Relaxed surfaces of AsS2K7 (P63/mmc)

Miller indices refer to the conventional cell with roughly a = 5.4 Å, c = 26.8 Å. A slab's termination, or an adsorbate's site, needn't be the most stable one. Unless it was free, the lattice is the bulk crystal's, which may come from another functional.

A (0001) slab (2 As, 14 K and 4 S atoms), relaxed in r2SCAN+rVV10 with the first 12 atoms held:
20
Lattice="5.3619 0 0 -2.6809 4.6435 0 0 0 40.1639" pbc="T T F"
K 0 0 12.966
S 0 3.096 14.034
K 2.681 1.548 14.957
K 0 3.096 17.121
S 2.681 1.548 18.044
K 0 0 19.112
K 2.681 1.548 21.052
As 0 0 22.675
K 0 3.096 22.675
K 2.681 1.548 24.298
K 0 0 26.238
S 2.681 1.548 27.306
K 0 3.096 7.478
As 0 0 9.287
K 2.681 1.548 9.261
K 0 3.096 10.936
K 0 3.096 28.307
K 2.681 1.548 30.454
S 0 3.096 31.475
K 0 0 32.433

A (10-10) slab (6 As, 42 K and 12 S atoms), relaxed in r2SCAN+rVV10 with the first 40 atoms held:
60
Lattice="5.3619 0 0 0 26.5432 0 0 0 32.5863" pbc="T T F"
K 2.681 1.082 12.424
K 2.681 6.636 12.424
K 2.681 12.19 12.424
S 2.681 15.277 12.424
K 2.681 18.284 12.424
K 2.681 21.531 12.424
S 2.681 24.538 12.424
K 0 3.073 13.971
As 0 6.636 13.971
K 0 10.199 13.971
K 0 16.345 13.971
As 0 19.907 13.971
K 0 23.47 13.971
S 2.681 2.005 15.519
K 2.681 5.012 15.519
K 2.681 8.259 15.519
S 2.681 11.266 15.519
K 2.681 14.354 15.519
K 2.681 19.907 15.519
K 2.681 25.461 15.519
K 0 1.082 17.067
K 0 6.636 17.067
K 0 12.19 17.067
S 0 15.277 17.067
K 0 18.284 17.067
K 0 21.531 17.067
S 0 24.538 17.067
K 2.681 3.073 18.615
As 2.681 6.636 18.615
K 2.681 10.199 18.615
K 2.681 16.345 18.615
As 2.681 19.907 18.615
K 2.681 23.47 18.615
S 0 2.005 20.163
K 0 5.012 20.163
K 0 8.259 20.163
S 0 11.266 20.163
K 0 14.354 20.163
K 0 19.907 20.163
K 0 25.461 20.163
K 0 6.636 7.257
As 2.681 6.636 9.144
K 2.681 3.05 9.319
K 2.681 10.221 9.319
K 0 5.039 10.722
K 0 8.233 10.722
S 0 2.011 10.889
S 0 11.261 10.889
K 0 14.364 10.929
K 0 25.45 10.929
K 2.681 1.093 21.658
K 2.681 12.179 21.658
S 2.681 15.282 21.698
S 2.681 24.532 21.698
K 2.681 18.31 21.864
K 2.681 21.504 21.864
K 0 16.322 23.267
K 0 23.493 23.267
As 0 19.907 23.442
K 2.681 19.907 25.329

A (0001) slab (2 As, 14 K and 4 S atoms), relaxed in r2SCAN+rVV10:
20
Lattice="5.3619 0 0 -2.6809 4.6435 0 0 0 39.9393" pbc="T T F"
K 2.681 1.548 7.401
S 0 3.096 8.363
K 0 0 9.493
K 0 3.096 11.461
As 0 0 13.14
K 2.681 1.548 13.145
K 0 3.096 14.811
K 0 0 16.804
S 0 3.096 17.898
K 2.681 1.548 18.887
K 0 3.096 21.052
S 2.681 1.548 22.041
K 0 0 23.136
K 2.681 1.548 25.129
As 0 0 26.799
K 0 3.096 26.794
K 2.681 1.548 28.478
K 0 0 30.446
S 2.681 1.548 31.576
K 0 3.096 32.538

A (21-30) slab (12 As, 84 K and 24 S atoms), relaxed in r2SCAN+rVV10 with the first 46 atoms held:
120
Lattice="14.1862 0 0 0 26.5432 0 0 0 27.2606" pbc="T T F"
K 8.106 3.073 11.875
As 8.106 6.636 11.875
K 8.106 10.199 11.875
K 8.106 16.345 11.875
As 8.106 19.907 11.875
K 8.106 23.47 11.875
S 11.146 2.005 12.46
K 11.146 5.012 12.46
K 11.146 8.259 12.46
S 11.146 11.266 12.46
K 11.146 14.354 12.46
K 11.146 19.907 12.46
K 11.146 25.461 12.46
K 0 1.082 13.045
K 0 6.636 13.045
K 0 12.19 13.045
S 0 15.277 13.045
K 0 18.284 13.045
K 0 21.531 13.045
S 0 24.538 13.045
K 3.04 3.073 13.63
As 3.04 6.636 13.63
K 3.04 10.199 13.63
K 3.04 16.345 13.63
As 3.04 19.907 13.63
K 3.04 23.47 13.63
S 6.08 2.005 14.215
K 6.08 5.012 14.215
K 6.08 8.259 14.215
S 6.08 11.266 14.215
K 6.08 14.354 14.215
K 6.08 19.907 14.215
K 6.08 25.461 14.215
K 9.12 1.082 14.8
K 9.12 6.636 14.8
K 9.12 12.19 14.8
S 9.12 15.277 14.8
K 9.12 18.284 14.8
K 9.12 21.531 14.8
S 9.12 24.538 14.8
K 12.16 3.073 15.385
As 12.16 6.636 15.385
K 12.16 10.199 15.385
K 12.16 16.345 15.385
As 12.16 19.907 15.385
K 12.16 23.47 15.385
K 0.963 6.636 7.242
As 4.035 6.636 8.225
K 3.965 2.936 8.339
K 3.965 10.335 8.339
K 6.869 4.858 8.593
K 6.869 8.413 8.593
K 6.975 14.387 9.022
K 6.975 25.428 9.022
S 6.918 1.948 9.176
K 10.259 6.636 9.202
S 6.918 11.324 9.176
K 9.884 18.248 9.276
K 9.884 21.567 9.276
K 9.864 1.004 9.59
K 9.864 12.268 9.59
S 9.991 15.283 9.72
S 9.991 24.531 9.72
As 12.924 19.907 9.945
As 13.26 6.636 9.99
K 12.863 16.507 10.025
K 12.863 23.307 10.025
K 1.805 19.907 10.126
K 13.307 3.157 10.17
K 13.307 10.115 10.17
K 2.082 5.038 10.575
K 2.082 8.234 10.575
S 2.005 2.011 10.738
S 2.005 11.261 10.738
K 2.118 14.322 10.793
K 2.118 25.493 10.793
K 5.092 6.636 11.21
K 5.19 18.229 11.232
K 5.19 21.585 11.232
K 5.012 1.093 11.412
K 5.012 12.179 11.412
S 5.042 15.279 11.38
S 5.042 24.536 11.38
K 1.068 14.364 15.849
K 1.068 25.451 15.849
S 1.038 2.007 15.881
S 1.038 11.264 15.881
K 0.89 4.958 16.028
K 0.89 8.314 16.028
K 0.988 19.907 16.051
K 3.962 1.05 16.468
K 3.962 12.221 16.468
S 4.075 15.282 16.522
S 4.075 24.532 16.522
K 3.998 18.309 16.685
K 3.998 21.506 16.685
K 4.274 6.636 17.135
K 6.959 16.429 17.091
K 6.959 23.386 17.091
K 7.403 3.236 17.236
K 7.403 10.036 17.236
As 7.342 6.636 17.316
As 7.006 19.907 17.271
S 10.275 2.012 17.541
S 10.275 11.26 17.541
K 10.402 14.275 17.671
K 10.402 25.54 17.671
K 10.382 4.977 17.985
K 10.382 8.295 17.985
S 13.348 15.22 18.084
K 10.007 19.907 18.058
S 13.348 24.595 18.084
K 13.291 1.115 18.239
K 13.291 12.157 18.239
K 13.397 18.13 18.668
K 13.397 21.685 18.668
K 2.115 16.208 18.921
K 2.115 23.607 18.921
As 2.045 19.907 19.035
K 5.117 19.907 20.019

A (0001) slab (4 As, 28 K and 8 S atoms), relaxed in r2SCAN+rVV10 with the first 22 atoms held:
40
Lattice="5.3619 0 0 -2.6809 4.6435 0 0 0 66.707" pbc="T T F"
K 0 0 19.112
K 2.681 1.548 21.052
As 0 0 22.675
K 0 3.096 22.675
K 2.681 1.548 24.298
K 0 0 26.238
S 2.681 1.548 27.306
K 0 3.096 28.229
K 2.681 1.548 30.393
S 0 3.096 31.316
K 0 0 32.384
K 0 3.096 34.323
As 0 0 35.947
K 2.681 1.548 35.947
K 0 3.096 37.57
K 0 0 39.509
S 0 3.096 40.577
K 2.681 1.548 41.5
K 0 3.096 43.664
S 2.681 1.548 44.588
K 0 0 45.655
K 2.681 1.548 47.595
K 0 3.096 7.288
As 0 0 9.093
K 2.681 1.548 9.075
K 0 3.096 10.742
K 0 0 12.756
S 0 3.096 13.844
K 2.681 1.548 14.833
K 0 3.096 16.999
S 2.681 1.548 17.989
As 0 0 49.273
K 0 3.096 49.291
K 2.681 1.548 50.941
K 0 0 52.94
S 2.681 1.548 54.03
K 0 3.096 55.03
K 2.681 1.548 57.176
S 0 3.096 58.197
K 0 0 59.155

A (10-10) slab (10 As, 70 K and 20 S atoms), relaxed in r2SCAN+rVV10 with the first 40 atoms held:
100
Lattice="5.3619 0 0 0 26.5432 0 0 0 41.8733" pbc="T T F"
K 0 1.082 17.067
K 0 6.636 17.067
K 0 12.19 17.067
S 0 15.277 17.067
K 0 18.284 17.067
K 0 21.531 17.067
S 0 24.538 17.067
K 2.681 3.073 18.615
As 2.681 6.636 18.615
K 2.681 10.199 18.615
K 2.681 16.345 18.615
As 2.681 19.907 18.615
K 2.681 23.47 18.615
S 0 2.005 20.163
K 0 5.012 20.163
K 0 8.259 20.163
S 0 11.266 20.163
K 0 14.354 20.163
K 0 19.907 20.163
K 0 25.461 20.163
K 2.681 1.082 21.711
K 2.681 6.636 21.711
K 2.681 12.19 21.711
S 2.681 15.277 21.711
K 2.681 18.284 21.711
K 2.681 21.531 21.711
S 2.681 24.538 21.711
K 0 3.073 23.258
As 0 6.636 23.258
K 0 10.199 23.258
K 0 16.345 23.258
As 0 19.907 23.258
K 0 23.47 23.258
S 2.681 2.005 24.806
K 2.681 5.012 24.806
K 2.681 8.259 24.806
S 2.681 11.266 24.806
K 2.681 14.354 24.806
K 2.681 19.907 24.806
K 2.681 25.461 24.806
K 0 6.636 7.106
As 2.681 6.636 8.983
K 2.681 3.023 9.264
K 2.681 10.249 9.264
K 0 5.041 10.593
K 0 8.231 10.593
S 0 2.029 10.856
S 0 11.243 10.856
K 0 14.326 10.986
K 0 25.489 10.986
K 2.681 18.202 11.963
K 2.681 21.613 11.963
K 2.681 6.636 12.213
K 2.681 1.136 12.451
K 2.681 12.136 12.451
S 2.681 15.228 12.487
S 2.681 24.587 12.487
As 0 19.907 13.458
K 0 3.111 13.919
As 0 6.636 13.862
K 0 10.161 13.919
K 0 16.4 13.926
K 0 23.415 13.926
K 2.681 19.907 15.239
K 2.681 5.038 15.437
K 2.681 8.234 15.437
S 2.681 2.03 15.533
S 2.681 11.242 15.533
K 2.681 14.348 15.525
K 2.681 25.467 15.525
K 0 1.076 26.349
K 0 12.195 26.349
S 0 15.301 26.34
S 0 24.514 26.34
K 0 18.309 26.436
K 0 21.506 26.436
K 0 6.636 26.634
K 2.681 3.128 27.947
K 2.681 10.143 27.947
K 2.681 16.382 27.955
As 2.681 19.907 28.012
K 2.681 23.432 27.955
As 2.681 6.636 28.416
S 0 1.957 29.387
S 0 11.315 29.387
K 0 14.407 29.423
K 0 25.407 29.423
K 0 19.907 29.661
K 0 4.93 29.911
K 0 8.342 29.911
K 2.681 1.055 30.887
K 2.681 12.217 30.887
S 2.681 15.301 31.017
S 2.681 24.514 31.017
K 2.681 18.312 31.28
K 2.681 21.503 31.28
K 0 16.294 32.61
K 0 23.52 32.61
As 0 19.907 32.89
K 2.681 19.907 34.768
